Relaxed structures from a DFT study of the aqueous cleavage of the Si-N bond of SiF3-NHSiH3 (a cluster model of silicon nitride) by water (helped by acetic acid); 3 further explicit waters

They can include metastable forms and fragments. Learned potentials proposed many of the starting structures.

The reactants' complex (2 C, 3 F, 16 H, 1 N, 6 O and 2 Si atoms, singlet), relaxed in B3LYP-D4 in a continuum of water:
30
pbc="F F F"
F 0.509 2.274 -2.27
Si 0.815 2.271 -0.706
F -0.538 2.635 0.05
F 1.737 3.562 -0.511
N 1.479 0.846 -0.173
Si 2.757 -0.117 -0.871
O -2.569 -0.132 1.223
C -0.646 -0.897 -3.134
C -1.042 -1.028 -1.692
O -1.719 0.002 -1.229
O -0.745 -2.007 -1.005
O 0.763 -0.139 2.455
O -1.249 1.692 2.844
O -0.817 -2.227 1.701
H 1.185 0.534 0.773
H 3.145 0.533 -2.145
H 3.922 -0.17 0.045
H 2.293 -1.499 -1.129
H -2.187 0.595 1.773
H -2.144 -0.941 1.578
H -1.511 -0.586 -3.738
H 0.114 -0.105 -3.221
H -0.234 -1.841 -3.508
H -1.999 -0.09 -0.249
H 0.274 -0.98 2.277
H 1.481 -0.366 3.064
H -0.452 1.113 2.798
H -1.028 2.457 2.291
H -0.819 -3.15 1.995
H -0.775 -2.242 0.713

The products' complex (2 C, 3 F, 16 H, 1 N, 6 O and 2 Si atoms, singlet), relaxed in B3LYP-D4 in a continuum of water:
30
pbc="F F F"
F 1.855 -2.255 -0.894
Si 1.393 -0.884 -1.836
F 0.953 0.457 -2.805
F 2.317 -1.457 -3.063
N 0.435 2.268 -0.177
Si -0.742 2.727 -1.498
O -0.191 -1.385 -1.711
C -2.797 0.413 1.215
C -1.51 -0.317 1.457
O -1.615 -1.626 1.42
O -0.437 0.262 1.649
O 2.217 -0.491 1.897
O 0.604 -2.998 1.392
O 2.106 0.164 -0.757
H -0.03 1.781 0.618
H 0.058 3.255 -2.615
H -1.601 3.765 -0.895
H -1.498 1.507 -1.818
H 2.273 -1.445 2.059
H -0.82 -0.805 -2.162
H -3.62 -0.059 1.771
H -3.034 0.339 0.141
H -2.697 1.47 1.49
H -0.718 -2.105 1.46
H 1.25 -0.308 1.904
H 1.167 1.573 -0.493
H 1.054 -2.796 0.541
H 0.388 -3.943 1.354
H 2.306 -0.189 0.144
H 0.931 3.08 0.214

An intermediate (2 C, 3 F, 16 H, 1 N, 6 O and 2 Si atoms, singlet), relaxed in B3LYP-D4 in a continuum of water:
30
pbc="F F F"
F 1.864 -2.612 -0.99
Si 0.558 -2.154 -0.025
F 1.57 -1.927 1.301
F 0.206 -3.749 0.395
N -0.553 -2.386 -1.648
Si -2.191 -1.626 -1.65
O -0.858 -1.552 0.812
C -1.389 2.989 2.149
C -0.965 1.713 1.492
O -0.034 1.655 0.676
O -1.645 0.654 1.846
O 3.081 0.606 -1.325
O 2.146 3.012 -0.405
O 0.825 -0.439 -0.608
H -0.641 -3.397 -1.812
H -2.067 -0.194 -1.332
H -2.705 -1.778 -3.034
H -3.063 -2.37 -0.724
H -1.295 -0.207 1.402
H -1.262 -2.225 1.378
H -2.476 3.12 2.04
H -0.854 3.843 1.718
H -1.171 2.92 3.227
H 2.869 1.514 -0.987
H 3.844 0.309 -0.805
H -0.01 -2.045 -2.45
H 1.348 2.687 0.067
H 2.674 3.464 0.271
H 0.443 0.323 -0.076
H 1.751 -0.149 -0.903

An intermediate (2 C, 3 F, 16 H, 1 N, 6 O and 2 Si atoms, singlet), relaxed in B3LYP-D4 in a continuum of water:
30
pbc="F F F"
F -2.846 0.484 -2.38
Si -1.929 0.428 -1.023
F -3.237 -0.29 -0.174
F -0.61 1.136 -1.952
N -1.862 1.761 0.057
Si -0.778 3.109 0.048
O -1.045 -0.986 -0.841
C 3.933 -0.133 -1.083
C 2.449 -0.077 -1.258
O 1.671 -0.907 -0.782
O 2.022 0.951 -1.966
O -1.084 -2.465 1.212
O -2.906 -1.105 2.439
O 1.406 -2.069 1.732
H -2.543 1.751 0.814
H -1.138 3.956 1.216
H -0.888 3.944 -1.176
H 0.645 2.71 0.192
H -0.071 -0.913 -0.987
H -1.132 -1.908 0.338
H 4.427 -0.038 -2.062
H 4.227 -1.067 -0.592
H 4.249 0.727 -0.47
H 1.682 -1.708 0.859
H -0.116 -2.351 1.527
H -2.594 -0.383 3.008
H 1.028 0.982 -1.989
H -1.72 -1.982 1.845
H 1.926 -2.88 1.853
H -3.165 -0.677 1.596

An intermediate (2 C, 3 F, 16 H, 1 N, 6 O and 2 Si atoms, singlet), relaxed in B3LYP-D4 in a continuum of water:
30
pbc="F F F"
F 2.857 -2.276 -0.411
Si 1.423 -1.594 -0.791
F 1.797 -1.614 -2.417
F 0.172 -2.624 -1.03
N 0.992 -1.688 1.114
Si 2.236 -1.111 2.301
O -2.271 -0.977 -1.039
C -1.92 2.278 2.255
C -1.155 1.256 1.472
O -0.169 1.758 0.752
O -1.41 0.049 1.484
O 0.927 1.505 -2.872
O -1.754 1.13 -2.74
O 1.187 0.03 -0.716
H 0.758 -2.663 1.339
H 2.966 0.013 1.686
H 1.516 -0.675 3.516
H 3.121 -2.256 2.584
H -1.998 -0.666 -0.152
H -1.677 -1.724 -1.219
H -2.711 1.799 2.843
H -2.356 3.013 1.561
H -1.23 2.822 2.918
H 1.284 1.128 -3.69
H -0.056 1.379 -2.928
H 0.105 -1.168 1.251
H -1.936 0.353 -2.154
H -2.217 0.935 -3.569
H 0.318 1.046 0.232
H 1.201 0.543 -1.58

An intermediate (2 C, 3 F, 16 H, 1 N, 6 O and 2 Si atoms, singlet), relaxed in B3LYP-D4 in a continuum of water:
30
pbc="F F F"
F -3.088 -0.049 -1.795
Si -2.332 0.671 -0.537
F -3.444 0.029 0.547
F -1.092 1.196 -1.634
N -2.639 2.292 -0.092
Si -1.863 3.737 -0.654
O -1.131 -0.319 0.205
C 3.58 0.261 -1.162
C 2.094 0.361 -1.039
O 1.423 -0.371 -0.302
O 1.54 1.279 -1.801
O -1.48 -1.722 2.198
O 0.248 -3.735 2.079
O 2.478 -2.422 1.244
H -3.361 2.426 0.614
H -2.489 4.871 0.072
H -2.043 3.959 -2.111
H -0.405 3.75 -0.374
H -0.155 -0.301 -0.05
H -1.311 -0.938 1.071
H 3.998 -0.291 -0.312
H 4.026 1.261 -1.242
H 3.807 -0.284 -2.093
H 2.168 -1.691 0.663
H -0.865 -2.515 2.155
H -2.381 -2.081 2.229
H 0.55 1.271 -1.719
H -0.002 -4.386 1.406
H 3.084 -2.942 0.694
H 1.082 -3.316 1.74

An intermediate (2 C, 3 F, 16 H, 1 N, 6 O and 2 Si atoms, singlet), relaxed in B3LYP-D4 in a continuum of water:
30
pbc="F F F"
F -0.78 -1.956 -0.403
Si -0.21 -0.632 -1.357
F 0.487 0.534 -2.378
F -1.456 -0.922 -2.473
N 0.86 -1.971 -2.365
Si 0.791 -3.695 -1.844
O -1.171 0.524 -0.468
C 0.069 4.673 1.534
C -0.179 3.207 1.333
O -0.172 2.4 2.272
O -0.402 2.863 0.09
O -1.543 -1.704 2.178
O 0.505 -0.104 2.155
O 1.127 -0.471 -0.212
H 1.835 -1.649 -2.355
H -0.587 -4.186 -2.02
H 1.703 -4.445 -2.742
H 1.277 -3.792 -0.456
H -0.67 1.867 -0.061
H -2.068 0.621 -0.817
H -0.816 5.239 1.205
H 0.913 4.989 0.902
H 0.284 4.891 2.586
H 0.174 0.851 2.192
H -1.4 -1.927 1.232
H 0.575 -1.896 -3.348
H -0.297 -0.711 2.297
H 0.805 -0.268 1.135
H 1.769 0.206 -0.475
H -1.422 -2.536 2.662
